Relaxed structures: Pm-3m SrTiO3(110) on Fm-3m Mg2Si(111)

4 cells of SrTiO3(110) on 5 of Mg2Si(111), with [001] along [1-21]; the film is strained by +1.3% and −0.8% in the plane and +0.0% along its normal. The learned potential PET-MAD placed the film on the substrate, for up to three pairs of terminations. DFT then relaxed up to 6 Å on each side of the interface, with the rest of the substrate held and the rest of the film rigid, and the same atoms of each slab alone.

The interface (70 Mg, 84 O, 35 Si, 28 Sr and 28 Ti atoms), relaxed in r2SCAN+rVV10:
245
Lattice="0 7.7426 0 -11.1754 -3.8713 0 0 0 57.6" pbc="T T F"
Mg -6.705 -1.288 6.706
Mg -8.94 2.584 6.706
Mg -4.47 2.584 6.706
Mg 0 2.583 6.706
Mg -2.235 6.455 6.706
Si -8.94 0.001 7.385
Si -4.47 0.001 7.385
Si 0 0.001 7.385
Si -6.705 3.872 7.385
Si -2.235 3.872 7.385
Mg -8.939 -2.58 8.376
Mg -11.174 1.291 8.376
Mg -6.704 1.291 8.376
Mg -2.234 1.291 8.376
Mg -4.469 5.163 8.376
Mg -8.939 0 10.155
Mg -4.469 0 10.155
Mg 0.001 0 10.155
Mg -6.704 3.872 10.155
Mg -2.234 3.872 10.155
Si -8.94 -2.58 11.088
Si -6.705 1.291 11.088
Si -2.235 1.291 11.088
Si -4.47 5.162 11.088
Si 0.001 5.162 11.088
Mg -6.705 -1.29 11.984
Mg -8.94 2.581 11.984
Mg -4.47 2.581 11.984
Mg 0 2.581 11.984
Mg -2.235 6.452 11.984
Mg -8.94 -2.581 13.809
Mg -6.705 1.29 13.809
Mg -2.235 1.29 13.809
Mg -4.47 5.162 13.809
Mg 0 5.162 13.809
Si -6.705 -1.29 14.721
Si -8.94 2.581 14.721
Si -4.47 2.581 14.721
Si 0 2.581 14.721
Si -2.235 6.452 14.721
Mg -8.94 0 15.634
Mg -4.47 0 15.634
Mg 0 0 15.634
Mg -6.705 3.871 15.634
Mg -2.235 3.871 15.634
Mg -6.705 -1.29 17.459
Mg -8.94 2.581 17.459
Mg -4.47 2.581 17.459
Mg 0 2.581 17.459
Mg -2.235 6.452 17.459
Si -8.94 0 18.371
Si -4.47 0 18.371
Si 0 0 18.371
Si -6.705 3.871 18.371
Si -2.235 3.871 18.371
Mg -8.94 -2.581 19.284
Mg -6.705 1.29 19.284
Mg -2.235 1.29 19.284
Mg -4.47 5.162 19.284
Mg 0 5.162 19.284
Mg -8.94 0 21.109
Mg -4.47 0 21.109
Mg 0 0 21.109
Mg -6.705 3.871 21.109
Mg -2.235 3.871 21.109
Si -8.94 -2.581 22.021
Si -6.705 1.29 22.021
Si -2.235 1.29 22.021
Si -4.47 5.162 22.021
Si 0 5.162 22.021
Mg -6.705 -1.29 22.933
Mg -8.94 2.581 22.933
Mg -4.47 2.581 22.933
Mg 0 2.581 22.933
Mg -2.235 6.452 22.933
Mg -8.94 -2.581 24.758
Mg -6.705 1.29 24.758
Mg -2.235 1.29 24.758
Mg -4.47 5.162 24.758
Mg 0 5.162 24.758
Si -8.94 2.555 25.633
Si -6.696 -1.264 25.671
Si -4.468 2.577 25.663
Si -0.014 2.601 25.682
Si -2.234 6.457 25.665
Mg -6.715 3.879 26.549
Mg -8.946 -0.022 26.634
Mg -11.156 3.871 26.573
Mg -4.427 0.022 26.653
Mg -2.284 3.902 26.656
Mg -6.65 -1.223 28.408
Mg -8.921 2.494 28.386
Mg -0.038 2.653 28.425
Mg -4.434 2.592 28.463
Mg -2.25 6.454 28.463
Si -11.098 3.832 29.229
Si -6.742 3.848 29.182
Si -2.349 3.921 29.444
Si -8.939 0.016 29.509
Si -4.359 0.031 29.456
Mg -8.919 -2.604 29.83
Mg -6.572 1.368 30.269
Mg -1.894 1.361 30.328
Mg -0.13 5.22 30.276
Mg -4.829 5.238 30.355
O -0.787 1.564 32
O -6.074 1.514 32.148
O -5.762 5.32 32.169
O -0.326 5.307 32.213
Sr -10.269 -0.509 33.185
Sr -4.694 -0.411 33.196
Sr -10.329 3.441 33.21
O -7.71 3.443 33.197
Ti -7.242 -2.41 33.278
O -7.582 -0.496 33.288
O -2.084 -0.487 33.265
Sr -4.686 3.38 33.344
Ti -7.393 1.494 33.385
Ti -1.832 1.474 33.438
O -2.101 3.441 33.436
Ti -1.751 5.342 33.376
O -9.088 -2.389 34.449
O -9.164 1.464 34.374
O -3.558 1.438 34.45
O -3.549 5.393 34.464
O -0.628 1.43 34.758
O -6.316 1.54 34.814
O -6.274 5.274 34.791
O -0.72 5.396 34.843
Ti -10.183 -2.394 36.004
O -10.302 -0.456 35.98
O -4.762 -0.452 36.017
Ti -10.217 1.475 36.018
O -10.247 3.407 36.014
O -4.661 3.408 36.017
Ti -4.617 5.356 36.016
Sr -7.434 -0.49 36.066
Sr -1.842 -0.46 36.115
Ti -4.648 1.474 36.07
Sr -7.456 3.439 36.105
Sr -1.827 3.42 36.112
O -8.809 -2.377 37.32
O -8.789 1.459 37.289
O -3.227 1.46 37.322
O -3.213 5.366 37.315
O -0.442 1.476 37.426
O -6.029 5.336 37.443
O -6.008 1.495 37.456
O -0.411 5.348 37.453
Ti -7.439 -2.393 38.788
Sr -10.232 -0.458 38.788
O -7.439 -0.458 38.788
Sr -4.645 -0.458 38.788
O -1.851 -0.458 38.788
Ti -7.439 1.478 38.788
Ti -1.851 1.478 38.788
Sr -10.232 3.414 38.788
O -7.439 3.414 38.788
Sr -4.645 3.414 38.788
O -1.851 3.414 38.788
Ti -1.851 5.349 38.788
O -8.836 -2.393 40.167
O -8.836 1.478 40.167
O -6.042 1.478 40.167
O -3.248 1.478 40.167
O -0.454 1.478 40.167
O -6.042 5.349 40.167
O -3.248 5.349 40.167
O -0.454 5.349 40.167
Ti -10.232 -2.393 41.547
O -10.232 -0.458 41.547
Sr -7.439 -0.458 41.547
O -4.645 -0.458 41.547
Sr -1.851 -0.458 41.547
Ti -10.232 1.478 41.547
Ti -4.645 1.478 41.547
O -10.232 3.414 41.547
Sr -7.439 3.414 41.547
O -4.645 3.414 41.547
Sr -1.851 3.414 41.547
Ti -4.645 5.349 41.547
O -8.836 -2.393 42.926
O -8.836 1.478 42.926
O -6.042 1.478 42.926
O -3.248 1.478 42.926
O -0.454 1.478 42.926
O -6.042 5.349 42.926
O -3.248 5.349 42.926
O -0.454 5.349 42.926
Ti -7.439 -2.393 44.305
Sr -10.232 -0.458 44.305
O -7.439 -0.458 44.305
Sr -4.645 -0.458 44.305
O -1.851 -0.458 44.305
Ti -7.439 1.478 44.305
Ti -1.851 1.478 44.305
Sr -10.232 3.414 44.305
O -7.439 3.414 44.305
Sr -4.645 3.414 44.305
O -1.851 3.414 44.305
Ti -1.851 5.349 44.305
O -8.836 -2.393 45.684
O -8.836 1.478 45.684
O -6.042 1.478 45.684
O -3.248 1.478 45.684
O -0.454 1.478 45.684
O -6.042 5.349 45.684
O -3.248 5.349 45.684
O -0.454 5.349 45.684
Sr -7.397 -0.459 47.035
Sr -1.809 -0.459 47.035
Sr -7.397 3.413 47.035
Sr -1.809 3.413 47.035
Ti -10.159 -2.393 47.073
O -10.255 -0.457 47.067
O -4.667 -0.457 47.067
Ti -10.159 1.478 47.073
Ti -4.571 1.478 47.073
O -10.255 3.415 47.067
O -4.667 3.415 47.067
Ti -4.571 5.349 47.073
O -6.201 1.477 48.315
O -0.613 1.477 48.315
O -6.201 5.349 48.315
O -0.613 5.349 48.315
O -8.999 -2.392 48.546
O -8.999 1.48 48.546
O -3.412 1.48 48.546
O -3.412 5.351 48.546
Sr -10.12 -0.456 49.797
Sr -4.532 -0.456 49.797
Sr -10.12 3.416 49.797
Sr -4.532 3.416 49.797
Ti -7.13 -2.392 49.867
Ti -7.13 1.479 49.867
Ti -1.542 1.479 49.867
Ti -1.542 5.351 49.867
O -7.596 -0.456 49.999
O -2.009 -0.456 49.999
O -7.596 3.415 49.999
O -2.009 3.415 49.999
O -5.721 1.478 50.888
O -0.134 1.478 50.888
O -5.721 5.349 50.888
O -0.134 5.35 50.888

The strained slab of Pm-3m SrTiO3(110) alone (84 O, 28 Sr and 28 Ti atoms), relaxed in r2SCAN+rVV10:
140
Lattice="0 7.7426 0 -11.1754 -3.8713 0 0 0 32" pbc="T T F"
O -5.774 1.484 6.678
O -0.187 1.483 6.677
O -5.774 5.355 6.678
O -0.186 5.355 6.677
O -7.63 -0.452 7.579
O -2.042 -0.452 7.58
O -7.629 3.419 7.581
O -2.041 3.419 7.58
Ti -7.18 -2.388 7.702
Sr -10.167 -0.452 7.733
Sr -4.58 -0.452 7.734
Ti -7.18 1.483 7.702
Ti -1.592 1.484 7.702
Sr -10.167 3.419 7.734
Sr -4.579 3.419 7.733
Ti -1.592 5.355 7.702
O -9.048 -2.387 8.969
O -9.048 1.484 8.969
O -3.46 1.484 8.969
O -3.461 5.355 8.969
O -6.249 1.482 9.258
O -0.661 1.483 9.258
O -6.249 5.356 9.258
O -0.661 5.355 9.258
Ti -10.181 -2.389 10.464
O -10.284 -0.452 10.471
Sr -7.423 -0.452 10.513
O -4.696 -0.452 10.471
Sr -1.835 -0.452 10.513
Ti -10.181 1.483 10.464
Ti -4.594 1.483 10.464
O -10.284 3.419 10.471
Sr -7.423 3.419 10.512
O -4.697 3.419 10.47
Sr -1.835 3.419 10.512
Ti -4.594 5.354 10.464
O -8.819 -2.388 11.803
O -8.819 1.483 11.803
O -3.232 1.484 11.803
O -3.232 5.354 11.803
O -6.033 1.483 11.906
O -0.445 1.483 11.906
O -6.033 5.355 11.906
O -0.445 5.355 11.906
Ti -7.428 -2.388 13.233
Sr -10.222 -0.452 13.233
O -7.428 -0.452 13.233
Sr -4.634 -0.452 13.233
O -1.841 -0.452 13.233
Ti -7.428 1.483 13.233
Ti -1.841 1.483 13.233
Sr -10.222 3.419 13.233
O -7.428 3.419 13.233
Sr -4.634 3.419 13.233
O -1.841 3.419 13.233
Ti -1.841 5.354 13.233
O -8.825 -2.388 14.613
O -8.825 1.483 14.613
O -6.031 1.483 14.613
O -3.237 1.483 14.613
O -0.444 1.483 14.613
O -6.031 5.355 14.613
O -3.237 5.355 14.613
O -0.444 5.354 14.613
Ti -10.222 -2.388 15.992
O -10.222 -0.452 15.992
Sr -7.428 -0.452 15.992
O -4.634 -0.452 15.992
Sr -1.841 -0.452 15.992
Ti -10.222 1.483 15.992
Ti -4.634 1.483 15.992
O -10.222 3.419 15.992
Sr -7.428 3.419 15.992
O -4.634 3.419 15.992
Sr -1.841 3.419 15.992
Ti -4.634 5.354 15.992
O -8.825 -2.388 17.371
O -8.825 1.483 17.371
O -6.031 1.483 17.371
O -3.237 1.483 17.371
O -0.444 1.483 17.371
O -6.031 5.355 17.371
O -3.237 5.355 17.371
O -0.444 5.354 17.371
Ti -7.428 -2.388 18.75
Sr -10.222 -0.452 18.75
O -7.428 -0.452 18.75
Sr -4.634 -0.452 18.75
O -1.841 -0.452 18.75
Ti -7.428 1.483 18.75
Ti -1.841 1.483 18.75
Sr -10.222 3.419 18.75
O -7.428 3.419 18.75
Sr -4.634 3.419 18.75
O -1.841 3.419 18.75
Ti -1.841 5.354 18.75
O -8.825 -2.388 20.129
O -8.825 1.483 20.129
O -6.031 1.483 20.129
O -3.237 1.483 20.129
O -0.444 1.483 20.129
O -6.031 5.355 20.129
O -3.237 5.355 20.129
O -0.444 5.354 20.129
Ti -10.149 -2.388 21.518
O -10.244 -0.451 21.512
Sr -7.386 -0.453 21.48
O -4.657 -0.451 21.512
Sr -1.799 -0.453 21.48
Ti -10.149 1.484 21.518
Ti -4.561 1.484 21.518
O -10.244 3.42 21.512
Sr -7.386 3.418 21.48
O -4.657 3.42 21.512
Sr -1.799 3.418 21.48
Ti -4.561 5.355 21.518
O -6.191 1.483 22.76
O -0.603 1.483 22.76
O -6.191 5.354 22.76
O -0.603 5.354 22.76
O -8.989 -2.386 22.991
O -8.989 1.485 22.991
O -3.401 1.485 22.991
O -3.401 5.356 22.991
Sr -10.11 -0.45 24.242
Sr -4.522 -0.45 24.242
Sr -10.11 3.421 24.242
Sr -4.522 3.421 24.242
Ti -7.119 -2.387 24.312
Ti -7.119 1.485 24.312
Ti -1.532 1.485 24.312
Ti -1.532 5.356 24.312
O -7.586 -0.451 24.444
O -1.998 -0.451 24.444
O -7.586 3.421 24.444
O -1.998 3.421 24.444
O -5.711 1.484 25.333
O -0.123 1.484 25.333
O -5.711 5.355 25.333
O -0.123 5.355 25.333
